Relaxed structures: amorphous Si55P30Zr15 oxide

A learned potential made each cell by melting and quenching, and DFT then relaxed it at 0 K.

A cell of the glass, with its volume free (O71P10Si18Zr5), relaxed in r2SCAN+rVV10:
104
Lattice="11.4711 0 0 0 11.4711 0 0 0 11.4711" pbc="T T T"
Si 11.179 7.002 0.218
P 0.56 9.859 0.229
O 5.418 3.945 0.282
O 0.74 2.684 0.479
O 1.231 6.506 0.451
P 9.196 10.516 0.709
O 3.527 5.354 0.767
O 10.753 10.559 0.941
O 10.401 5.596 0.951
O 8.63 0.42 1.085
Si 8.798 5.515 1.086
O 4.733 9.405 1.157
O 1.553 9.508 1.34
O 10.648 7.95 1.47
Si 2.235 5.966 1.562
O 8.24 6.963 1.619
O 6.735 2.092 1.654
O 2.338 0.894 1.78
Si 5.576 3.192 1.758
O 8.657 9.542 1.787
O 8.21 4.402 2.075
O 4.128 2.578 2.151
Si 9.241 8.064 2.223
Si 7.503 0.802 2.267
O 1.772 4.756 2.529
O 2.574 7.249 2.473
O 6.475 11.104 2.525
Si 2.01 8.75 2.738
P 3.21 1.501 2.841
O 5.865 4.254 2.937
Si 7.383 4.603 3.446
Zr 5.023 10.045 3.428
O 3.118 9.56 3.486
O 4.068 0.572 3.623
O 8.414 1.061 3.571
O 5.891 8.11 3.607
O 0.664 8.771 3.611
O 10.073 5.008 3.708
O 2.269 2.375 3.751
O 9.547 8.043 3.816
Si 2.084 3.991 3.909
O 7.327 6.131 4.004
O 3.414 4.524 4.607
Si 11.029 8.185 4.576
O 7.745 3.669 4.685
P 6.346 7.138 4.661
P 11 5.193 4.809
O 0.772 4.255 4.856
O 0.092 6.649 4.939
Si 8.064 0.565 5.091
O 5.156 6.323 5.207
O 7.999 10.445 5.202
O 5.231 10.042 5.419
O 6.704 1.429 5.499
Si 4.418 4.972 5.79
O 7.083 7.756 5.821
O 10.682 9.109 5.813
Si 6.91 2.998 5.914
O 9.212 1.059 6.127
O 5.526 3.825 6.104
O 10.328 4.885 6.21
Zr 8.72 8.925 6.312
Si 4.875 10.449 6.909
O 3.567 11.417 6.865
O 9.553 7.08 7.049
O 3.557 5.401 7.058
O 7.882 3.038 7.217
O 1.121 0.853 7.437
P 10.339 5.887 7.447
Si 9.048 1.911 7.505
O 10.528 2.543 7.71
O 1.57 3.564 7.69
O 0.315 6.079 7.841
O 4.36 9.086 7.819
O 6.06 11.052 7.809
Si 2.444 0.091 8.004
Si 0.625 2.305 7.983
O 8.396 9.509 8.114
O 9.509 5.089 8.495
Zr 2.215 5.351 8.494
O 2.143 9.966 8.483
O 8.553 1.008 8.752
O 2.664 7.514 8.863
P 3.22 8.901 8.853
Zr 7.498 10.837 9.171
O 2.971 0.895 9.266
O 0.651 2.136 9.666
O 3.958 4.974 9.812
Si 9.681 5.199 10.121
O 1.189 4.533 10.185
O 10.511 6.593 10.237
O 3.763 9.234 10.297
O 10.358 3.725 10.492
O 6.047 10.271 10.607
P 0.377 3.344 10.663
O 8.871 10.164 10.78
O 0.198 8.634 10.904
O 1.118 10.988 10.891
O 8.317 5.238 11
Zr 2.342 1.189 11.147
O 3.259 3.017 11.158
P 4.004 4.327 11.165
P 4.707 10.135 11.321
O 4.039 0.02 11.452

A cell of the glass, with its volume free (O71P10Si18Zr5), relaxed in r2SCAN+rVV10:
104
Lattice="11.4246 0 0 0 11.4246 0 0 0 11.4246" pbc="T T T"
O 8.666 3.924 0.02
Si 9.348 5.369 0.063
O 9.152 10.81 0.189
O 3.352 10.948 0.163
O 4.541 1.75 0.329
O 10.576 1.726 0.445
Zr 2.831 8.859 0.436
O 7.853 1.57 0.548
O 1.543 6.798 0.496
O 6.225 3.71 0.748
Si 9.297 0.923 0.863
Si 4.662 3.333 0.855
O 6.823 10.252 0.914
P 3.692 0.678 1.075
Zr 0.804 2.639 1.316
O 9.181 6.345 1.348
O 4.57 9.007 1.532
O 1.866 4.374 1.639
O 2.536 1.361 1.726
Si 2.181 5.903 1.769
O 3.726 6.522 1.777
Si 5.559 10.153 1.996
O 4.741 0.138 2.14
O 1.506 9.578 2.148
O 4.309 3.426 2.426
O 10.807 3.986 2.408
O 10.833 8.276 2.359
O 9.35 0.533 2.468
Si 9.594 7.218 2.613
O 0.356 1.198 2.788
O 1.518 6.467 3.149
O 8.428 8.188 3.099
P 0.375 9.271 3.057
Si 4.493 6.868 3.223
P 10.582 0.591 3.418
O 6.034 7.321 3.354
O 6.354 9.893 3.369
O 10.925 10.442 3.597
O 8.789 3.993 3.72
P 10.235 4.549 3.662
O 10.092 6.12 3.707
Si 7.026 8.5 3.837
O 6.387 3.718 3.895
Si 4.753 3.892 3.926
O 3.521 7.979 3.926
O 4.395 5.482 4.033
Si 2.046 7.436 4.329
O 0.896 8.635 4.376
O 10.212 1.24 4.678
P 7.613 3.8 4.862
O 11.105 4.258 4.858
O 4.069 3.193 5.175
O 7.877 2.385 5.334
O 7.355 8.678 5.41
O 2.141 6.748 5.732
O 7.625 4.945 5.768
O 8.518 10.941 5.77
P 8.321 9.554 6.303
Si 11.397 4.248 6.522
O 9.587 8.756 6.51
Zr 9.319 1.49 6.573
O 1.54 3.959 6.657
O 11.209 0.286 6.843
O 10.486 3.011 6.98
Zr 3.495 3.777 7.079
O 10.888 5.691 7.096
Si 2.734 7.003 7.24
O 3.808 8.228 7.406
O 3.555 5.665 7.582
O 7.426 9.72 7.579
O 5.569 3.084 7.675
O 8.087 2.583 7.913
Zr 10.821 7.5 7.912
O 1.417 7.537 7.987
O 6.426 0.8 8.157
P 10.875 11.29 8.235
P 6.677 2.356 8.349
O 9.443 0.264 8.495
O 11.254 9.729 8.505
Si 6.543 10.663 8.537
O 2.514 10.202 8.626
Si 3.786 9.176 8.715
O 5.075 10.126 8.682
O 8.938 7.88 8.786
O 3.113 3.047 8.879
O 0.475 0.326 9.343
Si 1.165 10.231 9.48
O 6.509 7.628 9.592
P 7.939 7.51 9.832
O 6.677 2.643 9.893
O 1.729 5.122 9.91
O 11.205 7.105 9.864
O 7.297 10.622 9.988
O 3.642 8.417 10.146
Si 2.55 3.723 10.205
O 8.423 6.153 10.399
Si 0.661 6.057 10.662
O 1.563 2.694 10.948
O 1.184 9.534 10.886
O 8.287 8.577 11.121
O 3.792 4.161 11.216
Si 7.376 2.981 11.329
O 10.93 5.082 11.309
P 7.871 10.048 11.259

A cell of the glass, with its volume free (O71P10Si18Zr5), relaxed in r2SCAN+rVV10:
104
Lattice="11.4665 0 0 0 11.4665 0 0 0 11.4665" pbc="T T T"
P 0.674 5.22 0.032
O 8.749 6.765 0.224
O 2.235 8.786 0.228
O 10.697 4.853 0.315
P 9.468 8.098 0.317
Zr 8.619 4.729 0.542
O 8.213 9.068 0.841
O 4.744 1.185 0.938
Si 5.208 4.846 0.941
O 6.771 4.654 1.238
O 10.61 8.244 1.202
Si 1.193 1.041 1.344
O 1.412 5.229 1.43
O 1.095 10.921 1.545
O 4.292 3.67 1.621
O 4.752 6.267 1.595
Si 2.05 9.608 1.559
O 11.265 1.756 1.686
O 9.098 3.24 1.723
O 6.212 9.89 1.946
O 3.536 10.297 1.897
Si 3.98 2.156 1.997
O 2.429 1.768 2.156
P 7.422 8.951 2.152
O 6.932 7.53 2.418
Si 10.314 2.701 2.614
O 1.692 8.698 2.846
Si 4.753 9.8 2.757
Si 5.401 6.917 2.927
Si 0.852 5.102 2.977
O 11.253 3.922 3.13
O 4.631 8.308 3.284
O 8.251 9.445 3.315
O 0.269 6.52 3.432
O 4.676 1.787 3.467
O 9.707 1.79 3.803
O 2.166 4.72 3.902
Si 0.647 8.04 3.871
O 10.782 8.951 3.904
O 4.985 10.823 4.011
O 5.512 5.986 4.164
O 0.432 0.392 4.399
Si 9.404 9.403 4.537
P 4.52 0.717 4.553
Si 10.359 0.782 4.871
O 9.419 10.93 5.035
O 3.169 0.651 5.166
O 9.313 4.382 5.339
P 2.332 4.411 5.441
O 1.277 7.987 5.351
O 5.584 1.024 5.632
O 8.935 8.36 5.635
O 1.682 3.067 5.723
O 3.789 4.403 5.792
Zr 1.258 1.082 6.049
O 6.873 4.613 6.151
O 1.529 5.495 6.199
Zr 5.241 6.024 6.231
O 10.759 1.433 6.307
O 6.54 7.57 6.326
P 8.356 4.722 6.382
O 3.559 7.112 6.395
Si 1.959 7.108 6.538
Si 8.052 7.629 6.787
O 8.659 6.118 7.074
Si 5.454 0.908 7.249
O 1.155 10.901 7.3
O 4.748 2.341 7.681
O 8.562 3.663 7.652
O 6.929 0.767 7.82
O 4.45 11.23 7.79
O 1.362 7.484 7.965
O 8.308 8.46 8.15
O 10.43 9.968 8.122
O 5.469 5.738 8.276
O 2.332 2.099 8.381
P 0.298 10.686 8.548
P 3.688 2.734 8.727
O 3.498 4.217 8.814
O 3.508 9.188 8.869
P 9.05 3.295 9.042
Si 9.164 9.452 9.031
P 4.597 10.176 9.035
O 11.384 0.625 9.06
O 10.556 3.375 9.162
O 6.008 9.804 9.169
Si 7.584 0.618 9.299
O 8.679 1.829 9.328
Si 4.456 5.501 9.46
O 0.924 9.852 9.612
O 8.443 10.78 9.581
Zr 0.763 2.334 9.772
Zr 2.015 7.997 9.839
O 3.46 6.638 9.892
O 4.177 2.218 10.09
O 8.347 4.138 10.093
O 4.172 11.103 10.283
O 6.484 0.972 10.435
O 9.684 8.659 10.358
O 1.32 4.073 10.701
Si 4.928 0.946 10.843
O 5.052 4.815 10.805
O 0.797 6.529 10.784
O 1.492 1.34 11.245

A cell of the glass, with its volume free (O71P10Si18Zr5), relaxed in r2SCAN+rVV10:
104
Lattice="11.3018 0 0 0 11.3018 0 0 0 11.3018" pbc="T T T"
O 10.834 9.929 0.06
O 0.164 7.453 0.232
O 3.906 2.075 0.312
O 9.914 5.429 0.376
Si 8.331 5.596 0.441
Si 7.071 11.202 0.484
Si 0.124 5.893 0.555
O 7.071 9.633 0.691
O 7.59 6.904 0.839
O 5.692 0.476 1.142
Si 0.141 8.834 1.079
O 8.317 0.626 1.156
O 3.077 4.706 1.172
O 7.768 4.265 1.286
Zr 5.936 8.158 1.403
O 1.68 9.088 1.426
Si 4.249 0.961 1.521
O 4.878 6.434 1.477
O 2.985 11.298 1.454
Zr 9.131 2.304 1.787
O 4.285 9.151 2.049
O 5.395 3.953 2.05
O 0.621 5.621 2.078
Si 4.257 5.178 2.185
Si 2.86 9.838 2.211
O 10.557 8.729 2.418
P 6.847 3.943 2.553
O 10.1 4.068 2.677
O 7.29 2.543 2.845
O 4.306 1.547 3.03
P 0.136 4.579 3.17
O 6.442 7.945 3.346
O 9.833 1.579 3.435
O 1.166 3.624 3.577
O 7.069 4.936 3.655
O 3.821 5.244 3.716
O 2.374 10.061 3.744
Si 10.025 8.972 3.93
O 9.399 10.442 4.124
O 8.755 7.958 4.151
O 11.153 5.684 4.333
Si 10.059 0.536 4.612
P 4.148 1.555 4.581
P 7.273 8.111 4.596
O 0.35 0.335 4.664
O 2.79 0.966 4.959
O 4.224 2.986 4.969
O 11.14 8.704 5.036
Si 1.766 10.962 4.955
O 5.204 0.634 5.216
O 7.003 9.51 5.166
Si 3.941 4.818 5.286
O 6.974 7.055 5.633
Zr 7.283 4.947 5.771
P 10.75 5.558 5.845
O 3.756 6.639 5.832
O 9.268 5.622 5.946
O 2.528 4.483 6.008
O 5.352 4.78 6.037
O 9.424 0.921 6.082
O 8.007 3.116 6.109
O 11.214 4.116 6.263
O 1.681 10.17 6.336
O 4.397 8.971 6.45
Zr 5.789 10.409 6.523
O 0.205 6.548 6.677
Si 1.403 3.7 6.773
P 3.68 7.684 6.889
Si 8.563 1.938 7.029
O 1.441 2.047 7.005
Zr 0.441 8.677 6.955
O 9.406 8.353 7.286
O 2.327 7.898 7.498
O 7.223 1.142 7.658
O 7.177 4.991 7.889
O 7.185 9.478 7.871
O 4.58 7.241 8.18
O 5.103 11.23 8.24
P 8.347 8.621 8.297
O 9.393 2.42 8.36
O 1.558 3.922 8.417
Si 1.527 2.286 8.628
O 0.073 9.595 8.727
O 7.622 7.264 8.825
Si 6.212 0.855 8.919
P 7.183 5.82 9.091
O 2.935 1.722 9.314
O 5.365 2.235 9.515
O 9.695 0.209 9.643
O 0.388 1.766 9.576
O 8.959 9.08 9.642
Si 10.053 1.781 9.722
P 4.657 7.051 9.715
O 5.747 5.895 9.768
Si 10.314 10.043 9.836
P 3.993 2.458 10.146
O 3.647 3.948 10.079
O 6.971 0.333 10.205
O 8.009 5.155 10.169
O 3.352 6.412 10.226
O 5.089 8.212 10.507
O 1.157 5.124 10.846
Si 2.757 5.053 10.946
O 9.728 2.508 11.108

A cell of the glass, with its volume free (O69P10Si18Zr4), relaxed in r2SCAN+rVV10:
101
Lattice="11.5065 0 0 0 11.5065 0 0 0 11.5065" pbc="T T T"
O 5.098 0.833 0.141
O 4.181 5.675 0.071
O 7.468 9.592 0.145
P 3.817 0.171 0.361
O 1.943 6.777 0.424
Si 0.983 8.096 0.464
O 2.613 1.151 0.6
O 1.489 3.533 0.616
Si 9.42 4.663 1.031
P 9.663 7.557 1.009
O 4.055 7.992 1.008
O 1.782 9.263 1.208
O 11.145 7.904 1.345
O 5.465 3.527 1.355
O 7.936 4.222 1.371
O 3.85 10.7 1.584
O 10.558 3.758 1.713
O 9.49 6.178 1.665
P 7.571 9.489 1.682
Si 3.289 9.182 1.827
O 8.827 8.527 1.935
Si 0.64 3.741 1.952
O 8.174 10.867 2.096
Si 6.83 3.368 2.16
O 7.413 1.878 2.279
O 6.379 9.082 2.407
O 1.074 5.109 2.742
O 0.921 2.494 2.961
Si 7.771 0.576 3.109
O 3.247 8.831 3.381
O 6.652 3.969 3.696
O 4.667 5.483 3.848
O 6.531 0.22 4.04
O 9.113 0.783 4.032
O 7.099 6.435 4.12
P 0.78 5.577 4.239
P 6.101 5.279 4.302
O 11.181 6.506 4.385
Si 0.765 2.635 4.544
O 9.237 3.282 4.506
O 2.147 6.017 4.786
Si 3.775 8.982 4.897
P 9.554 1.947 4.989
O 0.526 4.175 4.982
O 4.496 10.42 5.018
O 11.112 1.676 5.148
O 2.169 2.137 5.211
Si 6.049 10.782 5.249
O 4.787 7.771 5.358
O 6.93 9.46 5.383
O 5.944 5.246 5.866
Zr 3.828 5.841 5.858
Zr 6.944 7.571 5.89
O 2.534 8.933 5.938
O 9 1.583 6.384
O 6.175 0.126 6.62
O 4.059 1.666 6.591
P 2.81 2.532 6.563
O 3.171 3.984 6.613
O 8.676 8.092 6.807
O 9.323 10.699 7.279
O 3.226 6.899 7.41
Si 5.313 1.127 7.519
Si 2.685 8.407 7.482
Si 9.397 0.732 7.74
O 1.825 2.11 7.651
O 6.185 7.179 7.798
O 6.185 2.391 7.946
Si 9.032 9.225 7.878
O 1.166 8.423 8.078
O 10.91 1.122 8.196
O 3.509 9.576 8.232
O 8.544 3.596 8.46
O 11.384 3.728 8.522
Si 0.472 2.26 8.635
O 4.604 0.374 8.734
O 10.41 8.914 8.708
O 8.203 6.202 8.842
O 8.287 1.083 8.864
Si 7.468 2.522 8.975
P 6.718 6.458 9.045
O 11.256 6.57 9.007
O 7.922 9.402 9.031
Zr 9.844 4.949 9.065
P 0.078 8.025 9.065
O 5.908 5.239 9.416
Si 4.235 10.439 9.363
O 5.549 9.774 9.945
O 1.067 1.903 10.096
O 3.425 7.645 10.099
Si 6.926 9.043 10.218
O 6.606 7.441 10.272
O 6.823 2.854 10.402
O 3.467 3.048 10.412
O 0.542 8.509 10.457
O 3.286 10.788 10.663
Zr 5.185 3.909 10.938
O 9.727 4.678 10.97
Si 2.179 2.436 11.147
O 9.338 7.653 11.094
P 3.471 6.991 11.414

A cell of the glass, with its volume free (O71P10Si18Zr5), relaxed in r2SCAN+rVV10:
104
Lattice="11.3095 0 0 0 11.3095 0 0 0 11.3095" pbc="T T T"
O 3.037 11.03 0.133
O 10.419 2.224 0.296
O 3.429 2.346 0.382
O 11.225 5.171 0.499
P 7.534 1.257 0.609
Si 1.334 5.925 0.683
O 6.209 8.524 0.717
O 2.485 4.816 0.795
Si 2.986 0.977 1.14
O 5.056 4.951 1.149
O 6.346 0.456 1.155
Zr 9.315 5.816 1.222
O 7.318 6.04 1.397
O 9.126 9.372 1.447
Si 9.798 2.603 1.749
O 1.508 1.004 1.808
O 8.38 1.713 1.815
P 5.959 5.654 2.046
O 9.338 4.084 2.088
O 1.357 6.726 2.08
O 0.677 9.133 2.145
Si 6.088 8.491 2.341
O 4.035 0.787 2.355
Si 5.484 0.159 2.547
O 5.403 7.034 2.618
O 9.67 7.11 2.738
O 5.359 9.885 2.698
P 1.457 8.106 2.831
O 10.81 2.229 2.939
Si 9.066 8.577 2.912
O 3.02 8.341 3.055
Si 0.739 1.251 3.189
O 7.474 8.539 3.173
O 6.277 4.852 3.338
O 6.265 0.926 3.726
O 0.009 11.243 3.838
O 8.813 0.425 3.906
O 1.831 1.854 4.211
O 7.932 2.972 4.177
O 9.701 9.466 4.161
O 1.239 7.812 4.354
Si 7.617 1.415 4.472
P 9.984 10.943 4.569
Si 6.9 4.16 4.661
Si 2.974 7.998 4.73
O 4.714 8.539 4.947
O 2.123 4.048 5.227
O 3.236 6.482 5.337
O 5.749 3.405 5.498
O 7.686 5.357 5.45
P 1.858 2.53 5.635
O 4.607 11.101 5.559
O 2.759 9.303 5.84
P 4.293 9.666 5.908
O 10.023 0.007 5.998
O 7.395 1.269 6.072
Si 2.345 5.396 6.112
O 3.164 2.035 6.258
O 0.602 2.335 6.374
Zr 5.185 1.708 6.51
O 0.97 6.041 6.56
Si 8.678 5.286 6.736
O 9.221 3.809 6.865
O 9.77 6.497 6.867
O 4.895 9.378 7.31
Zr 9.183 1.757 7.414
O 3.039 4.786 7.496
Si 11.183 6.382 7.677
O 7.661 5.807 8.023
O 5.584 0.529 8.078
O 4.892 3.158 8.06
O 5.17 5.682 8.201
P 4.194 4.421 8.402
O 9.276 0.129 8.506
O 2.926 7.399 8.65
O 0.4 7.696 8.559
Si 4.905 10.482 8.552
O 7.812 2.622 8.771
O 11.05 5.233 8.764
O 10.499 2.277 8.913
O 3.362 10.767 8.891
P 6.509 5.871 8.981
P 1.733 7.751 9.42
O 6.448 7.202 9.701
O 5.681 9.721 9.746
O 1.003 0.322 9.836
O 3.822 4.434 9.878
O 6.533 4.714 9.962
Zr 10.33 0.533 10.072
Si 7.658 3.486 10.084
Zr 10.95 3.808 10.078
O 1.74 9.133 10.096
Si 2.251 10.684 10.055
O 1.547 3.331 10.181
O 8.149 9.072 10.419
Si 6.588 8.662 10.497
O 8.918 4.335 10.648
O 1.527 6.831 10.666
O 10.465 9.844 10.737
O 8.346 0.436 10.992
Si 2.852 3.689 11.016
O 9.772 7.445 11.248
O 6.967 2.544 11.271
P 9.444 8.916 11.289
